Relaxed structures: K3Ag3Sb2

One point defect at a time was put into K3Ag3Sb2: Ag vacancy; Sb vacancy; K interstitial. The perfect cell has 32 atoms. Its lattice was held, and the atoms relaxed.

A neutral Ag vacancy in K3Ag3Sb2 (R-3m), 32-atom cell, spin-polarized, relaxed in r2SCAN:
{"group": "C2/m", "cell": {"a": 16.768, "b": 12.3, "c": 10.398, "beta": 111.87}, "sites": [["Ag", "2b", 0, 0.5, 0], ["Ag", "4f", 0.25, 0.25, 0.5], ["Ag", "8j", 0.1227, 0.3732, 0.2474], ["Ag", "8j", 0.1258, 0.1237, 0.2657], ["K", "4h", 0, 0.2476, 0.5], ["K", "4i", 0.1618, 0.5, 0.5858], ["K", "4i", 0.1696, 0, 0.5971], ["K", "4i", 0.2409, 0.5, 0.9977], ["K", "8j", 0.085, 0.2418, 0.9107], ["Sb", "4i", 0.0043, 0, 0.7238], ["Sb", "4i", 0.0083, 0.5, 0.744], ["Sb", "8j", 0.2459, 0.2533, 0.7602]]}

A neutral Ag vacancy in K3Ag3Sb2 (R-3m), 32-atom cell, spin-polarized, relaxed in PBEsol (doubtful):
{"group": "C2/m", "cell": {"a": 16.516, "b": 12.151, "c": 10.252, "beta": 111.69}, "sites": [["Ag", "2b", 0, 0.5, 0], ["Ag", "4f", 0.25, 0.25, 0.5], ["Ag", "8j", 0.1226, 0.373, 0.2473], ["Ag", "8j", 0.1263, 0.1236, 0.2661], ["K", "4h", 0, 0.2475, 0.5], ["K", "4i", 0.1627, 0.5, 0.5844], ["K", "4i", 0.1709, 0, 0.5979], ["K", "4i", 0.2401, 0.5, 0.9971], ["K", "8j", 0.0839, 0.2407, 0.9118], ["Sb", "4i", 0.0037, 0, 0.7204], ["Sb", "4i", 0.0092, 0.5, 0.7433], ["Sb", "8j", 0.2448, 0.2531, 0.7611]]}

A neutral Ag vacancy in K3Ag3Sb2 (R-3m), 32-atom cell, spin-polarized, relaxed in r2SCAN+rVV10:
{"group": "C2/m", "cell": {"a": 16.62, "b": 12.154, "c": 10.295, "beta": 112.05}, "sites": [["Ag", "2b", 0, 0.5, 0], ["Ag", "4f", 0.25, 0.25, 0.5], ["Ag", "8j", 0.1232, 0.3735, 0.248], ["Ag", "8j", 0.1258, 0.1237, 0.2637], ["K", "4h", 0, 0.2489, 0.5], ["K", "4i", 0.1625, 0.5, 0.5854], ["K", "4i", 0.1693, 0, 0.5953], ["K", "4i", 0.243, 0.5, 0.9989], ["K", "8j", 0.0844, 0.2426, 0.9119], ["Sb", "4i", 0.0057, 0, 0.7257], ["Sb", "4i", 0.0094, 0.5, 0.7428], ["Sb", "8j", 0.2442, 0.2529, 0.761]]}

A neutral Sb vacancy in K3Ag3Sb2 (R-3m), 32-atom cell, relaxed in r2SCAN:
{"group": "R3m", "cell": {"a": 12.3, "c": 22.785}, "sites": [["Ag", "9b", 0.0833, 0.1667, 0.1662], ["Ag", "9b", 0.1496, 0.0748, 0.8436], ["Ag", "18c", 0.0043, 0.2542, 0.4982], ["K", "3a", 0, 0, 0.0041], ["K", "3a", 0, 0, 0.4134], ["K", "3a", 0, 0, 0.5815], ["K", "9b", 0.0041, 0.5021, 0.5873], ["K", "9b", 0.0162, 0.5081, 0.9907], ["K", "9b", 0.0166, 0.5083, 0.4149], ["Sb", "3a", 0, 0, 0.2568], ["Sb", "9b", 0.0009, 0.5004, 0.7428], ["Sb", "9b", 0.0087, 0.5043, 0.259]]}

A neutral Sb vacancy in K3Ag3Sb2 (R-3m), 32-atom cell, relaxed in PBEsol:
{"group": "R3m", "cell": {"a": 12.151, "c": 22.428}, "sites": [["Ag", "9b", 0.0833, 0.1666, 0.1661], ["Ag", "9b", 0.1505, 0.0753, 0.8432], ["Ag", "18c", 0.0037, 0.2537, 0.4982], ["K", "3a", 0, 0, 0.0042], ["K", "3a", 0, 0, 0.4144], ["K", "3a", 0, 0, 0.5824], ["K", "9b", 0.0032, 0.5016, 0.5863], ["K", "9b", 0.0159, 0.5079, 0.9911], ["K", "9b", 0.0174, 0.5087, 0.4155], ["Sb", "3a", 0, 0, 0.2576], ["Sb", "9b", 0.0011, 0.5005, 0.7417], ["Sb", "9b", 0.0077, 0.5039, 0.2595]]}

A neutral Sb vacancy in K3Ag3Sb2 (R-3m), 32-atom cell, relaxed in r2SCAN+rVV10:
{"group": "R3m", "cell": {"a": 12.154, "c": 22.598}, "sites": [["Ag", "9b", 0.0833, 0.1667, 0.1663], ["Ag", "9b", 0.1512, 0.0756, 0.8417], ["Ag", "18c", 0.004, 0.2542, 0.4983], ["K", "3a", 0, 0, 0.0035], ["K", "3a", 0, 0, 0.4143], ["K", "3a", 0, 0, 0.5825], ["K", "9b", 0.0034, 0.5017, 0.5866], ["K", "9b", 0.0156, 0.5078, 0.9922], ["K", "9b", 0.0172, 0.5086, 0.4151], ["Sb", "3a", 0, 0, 0.2581], ["Sb", "9b", 0.0013, 0.5006, 0.7415], ["Sb", "9b", 0.0076, 0.5038, 0.26]]}

A neutral K interstitial in K3Ag3Sb2 (R-3m), 32-atom cell, relaxed in r2SCAN:
{"group": "R3m", "cell": {"a": 12.3, "c": 22.785}, "sites": [["Ag", "9b", 0.0949, 0.1898, 0.186], ["Ag", "9b", 0.1889, 0.0945, 0.8293], ["Ag", "18c", 0.0002, 0.2466, 0.5075], ["K", "3a", 0, 0, 0.076], ["K", "3a", 0, 0, 0.4201], ["K", "3a", 0, 0, 0.5948], ["K", "3a", 0, 0, 0.94], ["K", "9b", 0.0052, 0.5026, 0.4195], ["K", "9b", 0.1667, 0.3333, 0.3409], ["K", "9b", 0.1692, 0.3385, 0.929], ["Sb", "3a", 0, 0, 0.2647], ["Sb", "3a", 0, 0, 0.7502], ["Sb", "9b", 0.0004, 0.5002, 0.7507], ["Sb", "9b", 0.1669, 0.3338, 0.5977]]}

A neutral K interstitial in K3Ag3Sb2 (R-3m), 32-atom cell, relaxed in PBEsol:
{"group": "R3m", "cell": {"a": 12.151, "c": 22.428}, "sites": [["Ag", "9b", 0.094, 0.188, 0.1859], ["Ag", "9b", 0.1873, 0.0936, 0.8294], ["Ag", "18c", 0.0002, 0.2468, 0.5075], ["K", "3a", 0, 0, 0.0753], ["K", "3a", 0, 0, 0.4214], ["K", "3a", 0, 0, 0.5936], ["K", "3a", 0, 0, 0.9406], ["K", "9b", 0.0047, 0.5023, 0.4206], ["K", "9b", 0.1667, 0.3333, 0.3409], ["K", "9b", 0.169, 0.338, 0.9279], ["Sb", "3a", 0, 0, 0.2665], ["Sb", "3a", 0, 0, 0.7485], ["Sb", "9b", 0.0009, 0.5004, 0.75], ["Sb", "9b", 0.1671, 0.3343, 0.5984]]}

A neutral K interstitial in K3Ag3Sb2 (R-3m), 32-atom cell, relaxed in r2SCAN+rVV10:
{"group": "R3m", "cell": {"a": 12.154, "c": 22.598}, "sites": [["Ag", "9b", 0.0938, 0.1876, 0.1856], ["Ag", "9b", 0.1867, 0.0933, 0.8298], ["Ag", "18c", 0.0002, 0.2468, 0.5075], ["K", "3a", 0, 0, 0.0746], ["K", "3a", 0, 0, 0.421], ["K", "3a", 0, 0, 0.5939], ["K", "3a", 0, 0, 0.9415], ["K", "9b", 0.0046, 0.5023, 0.4201], ["K", "9b", 0.1667, 0.3333, 0.3409], ["K", "9b", 0.169, 0.3379, 0.9284], ["Sb", "3a", 0, 0, 0.2667], ["Sb", "3a", 0, 0, 0.7482], ["Sb", "9b", 0.0005, 0.5003, 0.7496], ["Sb", "9b", 0.1669, 0.3339, 0.5988]]}
